Relaxed structures from a DFT study of Si (Fd-3m); under a constant hydrostatic tension of 2 GPa, in tension along [111]

They can include metastable forms, forms that only their symmetry keeps from distorting, and reference structures, such as a clean host or a free molecule. Many lattices were held, and may come from another functional.

The crystal (Si), relaxed in r2SCAN with its tensile strain held at 1% and its other strains free, under a hydrostatic tension of 2 GPa:
{"group": "R-3m", "cell": {"a": 3.869, "c": 9.585}, "sites": [["Si", "6c", 0, 0, 0.1246]]}

The crystal (Si), relaxed in r2SCAN with its tensile strain held at 2.5% and its other strains free, under a hydrostatic tension of 2 GPa:
{"group": "R-3m", "cell": {"a": 3.861, "c": 9.727}, "sites": [["Si", "6c", 0, 0, 0.376]]}

The crystal (Si), relaxed in r2SCAN with its tensile strain held at 5% and its other strains free, under a hydrostatic tension of 2 GPa:
{"group": "R-3m", "cell": {"a": 3.849, "c": 9.965}, "sites": [["Si", "6c", 0, 0, 0.3766]]}

The crystal (Si), relaxed in r2SCAN with its tensile strain held at 7.5% and its other strains free, under a hydrostatic tension of 2 GPa:
{"group": "R-3m", "cell": {"a": 3.84, "c": 10.202}, "sites": [["Si", "6c", 0, 0, 0.377]]}

The crystal (Si), relaxed in r2SCAN with its tensile strain held at 10% and its other strains free, under a hydrostatic tension of 2 GPa:
{"group": "R-3m", "cell": {"a": 3.834, "c": 10.439}, "sites": [["Si", "6c", 0, 0, 0.3771]]}

The crystal (Si), relaxed in r2SCAN with its tensile strain held at 12.5% and its other strains free, under a hydrostatic tension of 2 GPa:
{"group": "R-3m", "cell": {"a": 3.83, "c": 10.676}, "sites": [["Si", "6c", 0, 0, 0.1232]]}

The crystal (Si), relaxed in r2SCAN with its tensile strain held at 15% and its other strains free, under a hydrostatic tension of 2 GPa:
{"group": "R-3m", "cell": {"a": 3.828, "c": 10.914}, "sites": [["Si", "6c", 0, 0, 0.3761]]}

The crystal (Si), relaxed in r2SCAN with its tensile strain held at 20% and its other strains free, under a hydrostatic tension of 2 GPa:
{"group": "R-3m", "cell": {"a": 3.824, "c": 11.388}, "sites": [["Si", "6c", 0, 0, 0.3739]]}

The crystal (Si), relaxed in r2SCAN with its tensile strain held at 17.5% and its other strains free, under a hydrostatic tension of 2 GPa:
{"group": "R-3m", "cell": {"a": 3.826, "c": 11.151}, "sites": [["Si", "6c", 0, 0, 0.3752]]}

The crystal (Si), relaxed in PBEsol with its tensile strain held at 1% and its other strains free, under a hydrostatic tension of 2 GPa:
{"group": "R-3m", "cell": {"a": 3.866, "c": 9.581}, "sites": [["Si", "6c", 0, 0, 0.3755]]}

The crystal (Si), relaxed in PBEsol with its tensile strain held at 2.5% and its other strains free, under a hydrostatic tension of 2 GPa:
{"group": "R-3m", "cell": {"a": 3.857, "c": 9.723}, "sites": [["Si", "6c", 0, 0, 0.1239]]}

The crystal (Si), relaxed in PBEsol with its tensile strain held at 5% and its other strains free, under a hydrostatic tension of 2 GPa:
{"group": "R-3m", "cell": {"a": 3.844, "c": 9.96}, "sites": [["Si", "6c", 0, 0, 0.3769]]}

The crystal (Si), relaxed in PBEsol with its tensile strain held at 7.5% and its other strains free, under a hydrostatic tension of 2 GPa:
{"group": "R-3m", "cell": {"a": 3.834, "c": 10.197}, "sites": [["Si", "6c", 0, 0, 0.3773]]}

The crystal (Si), relaxed in PBEsol with its tensile strain held at 10% and its other strains free, under a hydrostatic tension of 2 GPa:
{"group": "R-3m", "cell": {"a": 3.826, "c": 10.434}, "sites": [["Si", "6c", 0, 0, 0.1225]]}

The crystal (Si), relaxed in PBEsol with its tensile strain held at 12.5% and its other strains free, under a hydrostatic tension of 2 GPa:
{"group": "R-3m", "cell": {"a": 3.82, "c": 10.672}, "sites": [["Si", "6c", 0, 0, 0.1226]]}

The crystal (Si), relaxed in PBEsol with its tensile strain held at 15% and its other strains free, under a hydrostatic tension of 2 GPa:
{"group": "R-3m", "cell": {"a": 3.817, "c": 10.909}, "sites": [["Si", "6c", 0, 0, 0.1231]]}

The crystal (Si), relaxed in PBEsol with its tensile strain held at 20% and its other strains free, under a hydrostatic tension of 2 GPa:
{"group": "R-3m", "cell": {"a": 3.807, "c": 11.383}, "sites": [["Si", "6c", 0, 0, 0.1248]]}

The crystal (Si), relaxed in PBEsol with its tensile strain held at 22.5% and its other strains free, under a hydrostatic tension of 2 GPa:
{"group": "R-3m", "cell": {"a": 3.805, "c": 11.62}, "sites": [["Si", "6c", 0, 0, 0.3738]]}

The crystal (Si), relaxed in PBEsol with its tensile strain held at 17.5% and its other strains free, under a hydrostatic tension of 2 GPa:
{"group": "R-3m", "cell": {"a": 3.812, "c": 11.146}, "sites": [["Si", "6c", 0, 0, 0.3761]]}

The crystal (Si), relaxed in RPBE with its tensile strain held at 1% and its other strains free, under a hydrostatic tension of 2 GPa:
{"group": "R-3m", "cell": {"a": 3.914, "c": 9.697}, "sites": [["Si", "6c", 0, 0, 0.3754]]}

The crystal (Si), relaxed in RPBE with its tensile strain held at 2.5% and its other strains free, under a hydrostatic tension of 2 GPa:
{"group": "R-3m", "cell": {"a": 3.907, "c": 9.841}, "sites": [["Si", "6c", 0, 0, 0.1241]]}

The crystal (Si), relaxed in RPBE with its tensile strain held at 5% and its other strains free, under a hydrostatic tension of 2 GPa:
{"group": "R-3m", "cell": {"a": 3.897, "c": 10.081}, "sites": [["Si", "6c", 0, 0, 0.1235]]}

The crystal (Si), relaxed in RPBE with its tensile strain held at 7.5% and its other strains free, under a hydrostatic tension of 2 GPa:
{"group": "R-3m", "cell": {"a": 3.889, "c": 10.321}, "sites": [["Si", "6c", 0, 0, 0.3768]]}

The crystal (Si), relaxed in RPBE with its tensile strain held at 10% and its other strains free, under a hydrostatic tension of 2 GPa:
{"group": "R-3m", "cell": {"a": 3.884, "c": 10.561}, "sites": [["Si", "6c", 0, 0, 0.3769]]}

The crystal (Si), relaxed in RPBE with its tensile strain held at 12.5% and its other strains free, under a hydrostatic tension of 2 GPa:
{"group": "R-3m", "cell": {"a": 3.881, "c": 10.801}, "sites": [["Si", "6c", 0, 0, 0.1235]]}

The crystal (Si), relaxed in RPBE with its tensile strain held at 15% and its other strains free, under a hydrostatic tension of 2 GPa:
{"group": "R-3m", "cell": {"a": 3.879, "c": 11.041}, "sites": [["Si", "6c", 0, 0, 0.3758]]}

The crystal (Si), relaxed in RPBE with its tensile strain held at 20% and its other strains free, under a hydrostatic tension of 2 GPa:
{"group": "R-3m", "cell": {"a": 3.878, "c": 11.522}, "sites": [["Si", "6c", 0, 0, 0.3735]]}

The crystal (Si), relaxed in RPBE with its tensile strain held at 17.5% and its other strains free, under a hydrostatic tension of 2 GPa:
{"group": "R-3m", "cell": {"a": 3.878, "c": 11.282}, "sites": [["Si", "6c", 0, 0, 0.3748]]}
